Relaxed structures: P21/m PbTi3O7(001) on F-43m BeS(111)B

3 cells of PbTi3O7(001) on 8 of BeS(111)B, with [100] along [10-1]; the film is strained by +4.5% and +4.3% in the plane and −3.4% along its normal. The learned potential PET-MAD placed the film on the substrate, for up to three pairs of terminations. DFT then relaxed up to 6 Å on each side of the interface, with the rest of the substrate held and the rest of the film rigid, and the same atoms of each slab alone.

The strained slab of P21/m PbTi3O7(001) alone (84 O, 12 Pb and 36 Ti atoms), relaxed in r2SCAN+rVV10:
132
Lattice="6.8798 0 0 0 11.9161 0 0 0 33.6" pbc="T T F"
O 0.876 1.043 7.092
O 0.876 5.015 7.091
O 0.874 8.987 7.093
Pb 6.495 3.027 7.396
Pb 6.494 6.999 7.396
Pb 6.494 10.971 7.396
Ti 2.217 1.044 8.378
O 4.006 1.042 8.384
Ti 2.217 5.017 8.377
O 4.006 5.014 8.384
Ti 2.217 8.989 8.378
O 4.006 8.986 8.384
O 1.913 3.03 8.54
O 1.914 7.002 8.54
O 1.915 10.974 8.54
O 6.344 3.023 9.767
O 6.344 6.997 9.766
O 6.344 10.967 9.766
O 1.449 1.04 10.125
O 1.448 5.013 10.124
O 1.45 8.985 10.125
Ti 1.211 3.041 10.373
Ti 1.211 7.013 10.373
Ti 1.211 10.985 10.373
Pb 4.867 1.037 10.505
Pb 4.867 5.009 10.505
Pb 4.867 8.981 10.505
O 3.188 3.02 11.036
O 3.188 6.99 11.036
O 3.188 10.964 11.037
O 0.985 3.032 12.259
O 0.985 7.005 12.259
O 0.985 10.976 12.259
Ti 2.989 2.971 12.836
Ti 2.989 6.943 12.836
Ti 2.989 10.915 12.836
O 5.01 3.02 13.026
O 5.01 6.992 13.026
O 5.01 10.964 13.026
O 2.916 1.061 13.187
O 2.916 5.033 13.187
O 2.916 9.005 13.187
Ti 6.646 3.099 13.717
Ti 6.646 7.071 13.717
Ti 6.646 11.043 13.717
O 0.009 1.057 14.118
O 0.009 5.029 14.118
O 0.009 9.001 14.118
O 2.067 3.045 14.68
O 2.067 7.017 14.68
O 2.067 10.989 14.68
Ti 2.308 0.999 15.075
Ti 2.308 4.971 15.075
Ti 2.308 8.943 15.075
O 6.038 3.037 15.607
O 6.038 7.009 15.607
O 6.038 10.981 15.607
O 3.948 1.074 15.764
O 3.948 5.046 15.764
O 3.948 9.018 15.764
Ti 5.958 1.137 15.956
Ti 5.958 5.109 15.956
Ti 5.958 9.082 15.956
O 1.077 1.058 16.549
O 1.077 5.03 16.549
O 1.077 9.002 16.549
O 5.713 1.071 17.744
O 5.713 5.043 17.744
O 5.713 9.015 17.744
Pb 3.944 3.019 17.97
Pb 3.944 6.992 17.97
Pb 3.944 10.964 17.97
Ti 0.768 0.988 18.497
Ti 0.768 4.96 18.497
Ti 0.768 8.932 18.497
O 0.54 3.062 18.751
O 0.54 7.034 18.751
O 0.54 11.006 18.751
O 2.577 1.099 18.911
O 2.577 5.071 18.911
O 2.577 9.043 18.911
O 4.788 2.99 20.137
O 4.788 6.962 20.137
O 4.788 10.934 20.137
O 6.822 1.032 20.296
O 6.822 5.005 20.296
O 6.822 8.977 20.296
Ti 6.6 3.119 20.545
Ti 6.6 7.091 20.545
Ti 6.6 11.063 20.545
Pb 3.426 1.113 21.081
Pb 3.426 5.085 21.081
Pb 3.426 9.056 21.081
O 1.648 3.017 21.305
O 1.648 6.989 21.305
O 1.648 10.961 21.305
O 6.366 3.062 22.55
O 6.366 7.034 22.55
O 6.366 11.006 22.55
Ti 1.419 2.988 23.134
O 3.41 3.055 23.12
Ti 1.419 6.96 23.134
O 3.41 7.027 23.12
Ti 1.419 10.932 23.134
O 3.41 10.999 23.12
O 1.442 1.079 23.529
O 1.442 5.051 23.529
O 1.442 9.023 23.529
Ti 4.992 3.064 23.818
Ti 4.992 7.036 23.818
Ti 4.992 11.008 23.818
O 5.115 1.075 24.121
O 5.115 5.048 24.121
O 5.115 9.02 24.121
O 1.193 3.062 25.099
O 1.193 7.034 25.099
O 1.193 11.006 25.099
Ti 1.352 1.061 25.515
Ti 1.352 5.033 25.515
Ti 1.352 9.005 25.515
O 4.86 3.06 25.704
O 4.86 7.032 25.704
O 4.86 11.005 25.704
Ti 4.887 1.078 25.948
Ti 4.887 5.05 25.948
Ti 4.887 9.022 25.948
O 2.983 1.068 26.29
O 2.983 5.04 26.29
O 2.983 9.012 26.29
O 6.633 1.07 26.51
O 6.633 5.042 26.51
O 6.633 9.014 26.51

The interface (64 Be, 84 O, 12 Pb, 64 S and 36 Ti atoms), relaxed in r2SCAN+rVV10:
260
Lattice="6.8798 0 0 0 11.9161 0 0 0 56" pbc="T T F"
Be 1.72 1.104 7.217
Be 0.097 3.919 7.216
Be 3.347 3.92 7.217
Be 5.16 7.062 7.217
Be 3.537 9.877 7.216
Be 6.787 9.878 7.217
S 3.503 1.951 7.301
S 6.819 1.952 7.302
S 1.722 5.04 7.301
S 5.163 4.966 7.322
S 0.063 7.909 7.301
S 3.379 7.91 7.302
S 1.723 10.924 7.322
S 5.162 10.998 7.301
Be 3.446 1.982 9.403
Be 6.879 1.982 9.404
Be 1.723 4.965 9.403
Be 0.006 7.94 9.403
Be 3.439 7.94 9.404
Be 5.163 10.923 9.403
Be 5.162 4.963 9.492
Be 1.722 10.921 9.492
S 3.446 0 10.137
S 6.879 0.001 10.137
S 1.723 2.977 10.143
S 5.162 2.973 10.137
S 0.006 5.958 10.137
S 3.439 5.959 10.137
S 1.722 8.931 10.137
S 5.163 8.935 10.143
Be 0 0 12.236
Be 3.44 0 12.236
Be 1.72 2.979 12.236
Be 5.16 2.979 12.236
Be 0 5.958 12.236
Be 3.44 5.958 12.236
Be 1.72 8.937 12.236
Be 5.16 8.937 12.236
S 1.72 0.993 12.938
S 5.16 0.993 12.938
S 0 3.972 12.938
S 3.44 3.972 12.938
S 1.72 6.951 12.938
S 5.16 6.951 12.938
S 0 9.93 12.938
S 3.44 9.93 12.938
Be 1.72 0.993 15.045
Be 5.16 0.993 15.045
Be 0 3.972 15.045
Be 3.44 3.972 15.045
Be 1.72 6.951 15.045
Be 5.16 6.951 15.045
Be 0 9.93 15.045
Be 3.44 9.93 15.045
S 0 1.986 15.747
S 3.44 1.986 15.747
S 1.72 4.965 15.747
S 5.16 4.965 15.747
S 0 7.944 15.747
S 3.44 7.944 15.747
S 1.72 10.923 15.747
S 5.16 10.923 15.747
Be 0 1.986 17.853
Be 3.44 1.986 17.853
Be 1.72 4.965 17.853
Be 5.16 4.965 17.853
Be 0 7.944 17.853
Be 3.44 7.944 17.853
Be 1.72 10.923 17.853
Be 5.16 10.923 17.853
S 0 0 18.556
S 3.44 0 18.556
S 1.72 2.979 18.556
S 5.16 2.979 18.556
S 0 5.958 18.556
S 3.44 5.958 18.556
S 1.72 8.937 18.556
S 5.16 8.937 18.556
Be 0 0 20.662
Be 3.44 0 20.662
Be 1.72 2.979 20.662
Be 5.16 2.979 20.662
Be 0 5.958 20.662
Be 3.44 5.958 20.662
Be 1.72 8.937 20.662
Be 5.16 8.937 20.662
S 1.72 0.993 21.364
S 5.16 0.993 21.364
S 0 3.972 21.364
S 3.44 3.972 21.364
S 1.72 6.951 21.364
S 5.16 6.951 21.364
S 0 9.93 21.364
S 3.44 9.93 21.364
Be 1.739 6.928 23.446
Be 1.708 1.003 23.482
Be 5.148 1.017 23.46
Be 3.435 3.972 23.48
Be 6.861 3.961 23.483
Be 5.189 6.921 23.464
Be 3.428 9.929 23.475
Be 6.877 9.951 23.474
S 0.047 7.95 24.118
S 3.431 1.989 24.182
S 6.863 1.976 24.18
S 1.706 4.968 24.169
S 5.144 4.96 24.197
S 3.464 7.908 24.156
S 1.718 10.927 24.205
S 5.125 10.954 24.151
Be 3.505 7.846 26.244
Be 0.098 7.873 26.188
Be 5.152 11.016 26.244
Be 6.785 1.935 26.316
Be 3.48 2.074 26.3
Be 5.199 4.898 26.336
Be 1.581 4.989 26.274
Be 1.658 11.007 26.324
S 5.232 8.945 26.727
S 1.673 2.99 26.906
S 6.816 6.023 27.015
S 1.918 8.912 26.968
S 3.35 0.095 27.123
S 5.164 2.977 27.086
S 3.368 5.872 27.092
S 6.801 11.859 27.054
Be 5.804 9.184 28.565
Be 1.401 3.012 28.985
O 0.419 9.163 29.132
O 0.95 1.463 29.344
O 1.016 4.579 29.351
Ti 2.239 9.067 29.444
Ti 2.933 0.885 29.54
Ti 2.869 5.294 29.465
O 4.721 0.902 29.808
O 4.689 5.098 29.794
O 4.916 9.032 29.82
O 2.807 2.951 29.897
O 2.577 7.094 29.859
O 2.586 10.872 29.868
Ti 6.417 0.979 30.426
Ti 6.346 4.944 30.413
O 6.409 3.039 30.834
Ti 6.427 8.878 30.791
O 6.692 6.964 30.915
O 6.761 11.045 30.968
O 1.818 8.959 31.359
O 2.342 0.951 31.491
O 2.358 5.077 31.507
Ti 2.496 3.055 31.803
Ti 2.325 6.954 31.864
Ti 2.286 10.997 31.869
O 6.006 1.054 32.398
O 6.009 5.003 32.377
O 3.974 7.093 32.515
O 3.957 10.873 32.513
O 4.02 3.026 32.592
O 5.981 9 32.58
Ti 6.088 2.969 32.748
Ti 5.941 6.868 32.776
Ti 5.906 11.01 32.757
O 1.124 3.003 33.23
O 1.104 6.952 33.318
O 1.118 10.969 33.339
O 5.769 3.04 34.542
O 5.769 7.012 34.542
O 5.769 10.984 34.542
Pb 3.999 1.016 34.768
Pb 3.999 4.988 34.768
Pb 3.999 8.96 34.768
Ti 0.824 2.957 35.295
Ti 0.824 6.929 35.295
Ti 0.824 10.901 35.295
O 0.596 1.059 35.549
O 0.596 5.031 35.549
O 0.596 9.003 35.549
O 2.633 3.068 35.71
O 2.633 7.04 35.71
O 2.633 11.012 35.71
O 4.844 0.987 36.936
O 4.844 4.959 36.936
O 4.844 8.931 36.936
O 6.878 3.001 37.094
O 6.878 6.973 37.094
O 6.878 10.945 37.094
Ti 6.656 1.116 37.344
Ti 6.656 5.088 37.344
Ti 6.656 9.06 37.344
Pb 3.482 3.081 37.879
Pb 3.482 7.053 37.879
Pb 3.482 11.025 37.879
O 1.704 1.014 38.103
O 1.704 4.986 38.103
O 1.704 8.958 38.103
O 6.345 1.042 39.3
O 6.345 5.014 39.3
O 6.345 8.986 39.3
Ti 1.452 0.968 39.89
Ti 1.452 4.94 39.89
Ti 1.452 8.912 39.89
O 3.472 1.016 40.08
O 3.472 4.988 40.08
O 3.472 8.96 40.08
O 1.379 3.03 40.24
O 1.379 7.002 40.24
O 1.379 10.974 40.24
Ti 5.108 1.095 40.77
Ti 5.108 5.067 40.77
Ti 5.108 9.039 40.77
O 5.351 3.025 41.172
O 5.351 6.997 41.172
O 5.351 10.969 41.172
O 0.529 1.042 41.733
O 0.529 5.014 41.733
O 0.529 8.986 41.733
Ti 0.771 2.967 42.129
Ti 0.771 6.939 42.129
Ti 0.771 10.911 42.129
O 4.5 1.034 42.661
O 4.5 5.006 42.661
O 4.5 8.978 42.661
O 2.411 3.043 42.818
O 2.411 7.015 42.818
O 2.411 10.987 42.818
Ti 4.421 3.106 43.01
Ti 4.421 7.078 43.01
Ti 4.421 11.05 43.01
O 6.435 3.037 43.587
O 6.435 7.009 43.587
O 6.435 10.981 43.587
O 4.23 3.062 44.805
O 4.23 7.034 44.805
O 4.23 11.006 44.805
Pb 2.539 1.006 45.351
Pb 2.539 4.978 45.351
Pb 2.539 8.95 45.351
Ti 6.204 3.011 45.472
Ti 6.204 6.983 45.472
Ti 6.204 10.955 45.472
O 5.972 1.057 45.722
O 5.972 5.029 45.722
O 5.972 9.001 45.722
O 1.073 3.05 46.085
O 1.073 7.022 46.085
O 1.073 10.994 46.085
O 5.475 3.034 47.294
O 5.475 7.006 47.294
O 5.475 10.978 47.294
O 3.404 1.038 47.47
Ti 5.194 1.052 47.474
O 3.404 5.01 47.47
Ti 5.194 5.024 47.474
O 3.404 8.982 47.47
Ti 5.194 8.996 47.474
Pb 0.918 3.037 48.451
Pb 0.918 7.009 48.451
Pb 0.918 10.981 48.451
O 6.526 1.046 48.759
O 6.526 5.018 48.759
O 6.526 8.99 48.759

The strained slab of P21/m PbTi3O7(001) alone (84 O, 12 Pb and 36 Ti atoms), relaxed in r2SCAN+rVV10:
132
Lattice="6.8798 0 0 0 11.9161 0 0 0 33.6" pbc="T T F"
O 0.797 1.051 7.093
O 0.797 5.023 7.093
O 0.797 8.995 7.093
O 4.461 1.05 7.325
O 4.461 5.021 7.325
O 4.46 8.993 7.325
Ti 2.541 1.047 7.642
Ti 2.541 5.019 7.643
Ti 2.541 8.991 7.642
O 2.574 3.034 7.887
O 2.574 7.007 7.887
O 2.574 10.979 7.887
Ti 6.083 1.042 8.092
Ti 6.083 5.014 8.092
Ti 6.083 8.986 8.092
O 6.257 3.041 8.51
O 6.257 7.013 8.51
O 6.257 10.985 8.51
O 2.322 1.047 9.469
O 2.323 5.019 9.469
O 2.322 8.991 9.469
Ti 2.451 3.035 9.773
Ti 2.451 7.007 9.773
Ti 2.451 10.979 9.773
O 6.003 1.059 10.069
O 6.003 5.031 10.069
O 6.003 9.003 10.069
O 4.034 3.039 10.468
Ti 6.032 2.982 10.465
O 4.033 7.011 10.468
Ti 6.032 6.954 10.465
Ti 6.032 10.926 10.465
O 4.033 10.983 10.468
O 1.074 3.016 11.045
O 1.074 6.988 11.045
O 1.074 10.96 11.045
O 5.785 3.033 12.296
O 5.785 7.005 12.296
O 5.785 10.977 12.296
Pb 4.015 1.01 12.522
Pb 4.015 4.982 12.522
Pb 4.015 8.954 12.522
Ti 0.84 2.95 13.049
Ti 0.84 6.923 13.049
Ti 0.84 10.895 13.049
O 0.612 1.052 13.303
O 0.612 5.024 13.303
O 0.612 8.996 13.303
O 2.649 3.062 13.463
O 2.649 7.034 13.463
O 2.649 11.006 13.463
O 4.859 0.981 14.689
O 4.859 4.953 14.689
O 4.859 8.925 14.689
O 0.014 2.995 14.847
O 0.014 6.967 14.847
O 0.014 10.939 14.847
Ti 6.671 1.11 15.097
Ti 6.671 5.082 15.097
Ti 6.671 9.054 15.097
Pb 3.498 3.075 15.633
Pb 3.498 7.047 15.633
Pb 3.498 11.019 15.633
O 1.72 1.008 15.857
O 1.72 4.98 15.857
O 1.72 8.952 15.857
O 6.361 1.036 17.053
O 6.361 5.008 17.053
O 6.361 8.98 17.053
Ti 1.468 0.962 17.643
Ti 1.468 4.934 17.643
Ti 1.468 8.906 17.643
O 3.488 1.01 17.834
O 3.488 4.982 17.834
O 3.488 8.954 17.834
O 1.395 3.024 17.994
O 1.395 6.996 17.994
O 1.395 10.968 17.994
Ti 5.124 1.089 18.524
Ti 5.124 5.061 18.524
Ti 5.124 9.033 18.524
O 5.367 3.019 18.925
O 5.367 6.991 18.925
O 5.367 10.963 18.925
O 0.545 1.036 19.487
O 0.545 5.008 19.487
O 0.545 8.98 19.487
Ti 0.787 2.961 19.883
Ti 0.787 6.933 19.883
Ti 0.787 10.905 19.883
O 4.516 1.028 20.414
O 4.516 5 20.414
O 4.516 8.972 20.414
O 2.426 3.037 20.572
O 2.426 7.009 20.572
O 2.426 10.981 20.572
Ti 4.436 3.1 20.763
Ti 4.436 7.072 20.763
Ti 4.436 11.044 20.763
O 6.45 3.031 21.34
O 6.45 7.003 21.34
O 6.45 10.975 21.34
O 4.245 3.056 22.559
O 4.245 7.028 22.559
O 4.245 11 22.559
Pb 2.555 1 23.105
Pb 2.555 4.972 23.105
Pb 2.555 8.944 23.105
Ti 6.22 3.005 23.226
Ti 6.22 6.977 23.226
Ti 6.22 10.949 23.226
O 5.988 1.051 23.475
O 5.988 5.023 23.475
O 5.988 8.995 23.475
O 1.089 3.044 23.839
O 1.089 7.016 23.839
O 1.089 10.988 23.839
O 5.491 3.028 25.047
O 5.491 7 25.047
O 5.491 10.972 25.047
O 3.419 1.032 25.224
Ti 5.209 1.046 25.227
O 3.419 5.004 25.224
Ti 5.209 5.018 25.227
O 3.419 8.976 25.224
Ti 5.209 8.99 25.227
Pb 0.934 3.03 26.204
Pb 0.934 7.003 26.204
Pb 0.934 10.975 26.204
O 6.542 1.039 26.512
O 6.542 5.011 26.512
O 6.542 8.983 26.512

The interface (64 Be, 84 O, 12 Pb, 64 S and 36 Ti atoms), relaxed in r2SCAN+rVV10:
260
Lattice="6.8798 0 0 0 11.9161 0 0 0 57.6" pbc="T T F"
S 3.459 2.033 6.667
S 0.019 7.991 6.667
Be 3.447 1.997 8.54
Be 0.007 7.955 8.54
Be 0.004 2.036 9.267
Be 1.678 4.935 9.266
Be 5.21 4.938 9.269
Be 3.444 7.994 9.267
Be 1.77 10.896 9.269
Be 5.118 10.893 9.266
S 3.445 0.038 9.538
S 5.135 2.96 9.55
S 0.005 5.996 9.538
S 3.444 5.955 9.481
S 1.695 8.918 9.55
S 0.004 11.913 9.481
S 1.755 2.959 9.551
S 5.195 8.917 9.551
Be 1.723 2.978 11.701
Be 5.165 2.978 11.7
Be 0.004 5.957 11.695
Be 3.443 5.956 11.719
Be 1.726 8.936 11.7
Be 5.163 8.935 11.701
Be 0.003 11.914 11.719
Be 3.444 11.915 11.695
S 1.722 0.99 12.358
S 5.165 0.99 12.358
S 0.005 3.972 12.369
S 3.444 3.972 12.36
S 1.725 6.949 12.358
S 5.162 6.948 12.358
S 0.005 9.93 12.36
S 3.445 9.93 12.369
Be 1.72 0.993 14.484
Be 5.16 0.993 14.484
Be 0 3.972 14.484
Be 3.44 3.972 14.484
Be 1.72 6.951 14.484
Be 5.16 6.951 14.484
Be 0 9.93 14.484
Be 3.44 9.93 14.484
S 0 1.986 15.186
S 3.44 1.986 15.186
S 1.72 4.965 15.186
S 5.16 4.965 15.186
S 0 7.944 15.186
S 3.44 7.944 15.186
S 1.72 10.923 15.186
S 5.16 10.923 15.186
Be 0 1.986 17.293
Be 3.44 1.986 17.293
Be 1.72 4.965 17.293
Be 5.16 4.965 17.293
Be 0 7.944 17.293
Be 3.44 7.944 17.293
Be 1.72 10.923 17.293
Be 5.16 10.923 17.293
S 0 0 17.995
S 3.44 0 17.995
S 1.72 2.979 17.995
S 5.16 2.979 17.995
S 0 5.958 17.995
S 3.44 5.958 17.995
S 1.72 8.937 17.995
S 5.16 8.937 17.995
Be 0 0 20.102
Be 3.44 0 20.102
Be 1.72 2.979 20.102
Be 5.16 2.979 20.102
Be 0 5.958 20.102
Be 3.44 5.958 20.102
Be 1.72 8.937 20.102
Be 5.16 8.937 20.102
S 1.72 0.993 20.804
S 5.16 0.993 20.804
S 0 3.972 20.804
S 3.44 3.972 20.804
S 1.72 6.951 20.804
S 5.16 6.951 20.804
S 0 9.93 20.804
S 3.44 9.93 20.804
Be 1.72 0.993 22.91
Be 5.16 0.993 22.91
Be 0 3.972 22.91
Be 3.44 3.972 22.91
Be 1.72 6.951 22.91
Be 5.16 6.951 22.91
Be 0 9.93 22.91
Be 3.44 9.93 22.91
S 0 1.986 23.612
S 3.44 1.986 23.612
S 1.72 4.965 23.612
S 5.16 4.965 23.612
S 0 7.944 23.612
S 3.44 7.944 23.612
S 1.72 10.923 23.612
S 5.16 10.923 23.612
Be 3.511 2.04 25.717
Be 6.803 2.016 25.727
Be 5.14 4.893 25.727
Be 1.746 4.967 25.724
Be 3.434 7.899 25.726
Be 6.868 7.931 25.7
Be 5.169 10.934 25.718
Be 1.689 10.966 25.722
S 6.85 0.015 26.399
S 1.702 2.983 26.384
S 3.448 5.94 26.424
S 6.878 5.935 26.404
S 5.131 8.932 26.43
S 1.722 8.963 26.396
S 3.448 11.91 26.413
S 5.166 2.996 26.476
Be 3.487 0.462 28.411
Be 2.034 2.778 28.379
Be 6.871 6.352 28.406
Be 5.503 8.677 28.446
Be 1.295 8.78 28.381
Be 6.796 0.019 28.501
Be 3.445 5.925 28.54
S 1.679 0.948 29.174
S 1.728 7.014 29.215
S 5.172 6.893 29.323
S 6.819 9.948 29.283
S 5.128 0.909 29.423
S 3.155 4.023 29.426
Be 4.864 2.924 29.926
O 5.694 3.56 30.968
O 3.554 7.669 31.972
Pb 2.23 9.626 32.026
O 3.519 11.598 31.989
Pb 1.912 5.963 32.117
Pb 1.879 1.422 32.157
Ti 5.607 3.684 32.761
Ti 5.199 7.624 32.815
Ti 5.171 11.676 32.805
O 0.251 11.78 32.831
O 0.262 7.515 32.851
O 5.026 1.754 32.989
O 5.052 5.599 32.974
O 5.132 9.641 32.992
O 0.413 3.681 33.235
O 2.592 9.638 34.312
O 2.552 5.759 34.398
O 2.545 1.612 34.453
O 4.472 3.683 34.543
O 4.665 7.647 34.571
O 4.66 11.633 34.572
Ti 4.321 1.783 34.812
Ti 4.324 5.583 34.799
Ti 4.363 9.644 34.802
Pb 1.011 7.617 35.116
Pb 1.001 11.601 35.105
Pb 1.236 3.653 35.354
O 6.322 1.747 35.52
O 6.318 5.621 35.518
O 6.318 9.637 35.518
O 4.119 1.712 36.75
O 4.109 5.663 36.737
O 4.109 9.646 36.724
Ti 6.1 1.64 37.312
Ti 6.1 5.612 37.312
Ti 6.1 9.584 37.312
O 1.241 1.689 37.502
O 1.241 5.661 37.502
O 1.241 9.633 37.502
O 6.027 3.702 37.663
O 6.027 7.674 37.663
O 6.027 11.646 37.663
Ti 2.876 1.768 38.193
Ti 2.876 5.74 38.193
Ti 2.876 9.712 38.193
O 3.119 3.697 38.594
O 3.119 7.67 38.594
O 3.119 11.642 38.594
O 5.177 1.714 39.155
O 5.177 5.686 39.155
O 5.177 9.658 39.155
Ti 5.419 3.64 39.551
Ti 5.419 7.612 39.551
Ti 5.419 11.584 39.551
O 2.269 1.706 40.083
O 2.269 5.678 40.083
O 2.269 9.65 40.083
O 0.179 3.715 40.24
O 0.179 7.687 40.24
O 0.179 11.659 40.24
Ti 2.189 3.779 40.432
Ti 2.189 7.751 40.432
Ti 2.189 11.723 40.432
O 4.188 3.699 41.025
O 4.188 7.671 41.025
O 4.188 11.643 41.025
O 1.944 3.712 42.219
O 1.944 7.684 42.219
O 1.944 11.656 42.219
Pb 0.174 1.688 42.446
Pb 0.174 5.66 42.446
Pb 0.174 9.633 42.446
Ti 3.879 3.629 42.972
Ti 3.879 7.601 42.972
Ti 3.879 11.573 42.972
O 3.651 1.731 43.227
O 3.651 5.703 43.227
O 3.651 9.675 43.227
O 5.688 3.74 43.387
O 5.688 7.712 43.387
O 5.688 11.684 43.387
O 1.019 1.659 44.613
O 1.019 5.631 44.613
O 1.019 9.603 44.613
O 3.053 3.674 44.771
O 3.053 7.646 44.771
O 3.053 11.618 44.771
Ti 2.831 1.788 45.021
Ti 2.831 5.76 45.021
Ti 2.831 9.732 45.021
Pb 6.537 3.753 45.556
Pb 6.537 7.726 45.556
Pb 6.537 11.697 45.556
O 4.759 1.686 45.781
O 4.759 5.658 45.781
O 4.759 9.63 45.781
O 2.596 1.731 47.026
O 2.596 5.703 47.026
O 2.596 9.675 47.026
Ti 4.53 1.657 47.609
O 6.521 1.724 47.596
Ti 4.53 5.629 47.609
O 6.521 5.696 47.596
Ti 4.53 9.601 47.609
O 6.521 9.668 47.596
O 4.553 3.72 48.005
O 4.553 7.691 48.005
O 4.553 11.664 48.005
Ti 1.223 1.733 48.293
Ti 1.223 5.705 48.293
Ti 1.223 9.677 48.293
O 1.346 3.716 48.596
O 1.346 7.688 48.596
O 1.346 11.661 48.596
O 4.303 1.731 49.574
O 4.303 5.703 49.574
O 4.303 9.675 49.574
Ti 4.462 3.702 49.991
Ti 4.462 7.674 49.991
Ti 4.462 11.646 49.991
O 1.091 1.729 50.18
O 1.091 5.701 50.18
O 1.091 9.673 50.18
Ti 1.118 3.719 50.424
Ti 1.118 7.691 50.424
Ti 1.118 11.663 50.424
O 6.094 3.709 50.766
O 6.094 7.681 50.766
O 6.094 11.653 50.766
O 2.864 3.711 50.986
O 2.864 7.683 50.986
O 2.864 11.655 50.986
